Relaxed crystal structures

BaCd2As2 (P-3m1), relaxed in HSE06:
{"group": "P-3m1", "cell": {"a": 4.548, "c": 7.733}, "sites": [["Ba", "1a", 0, 0, 0], ["Cd", "2d", "1/3", "2/3", 0.3709], ["As", "2d", "1/3", "2/3", 0.7367]]}
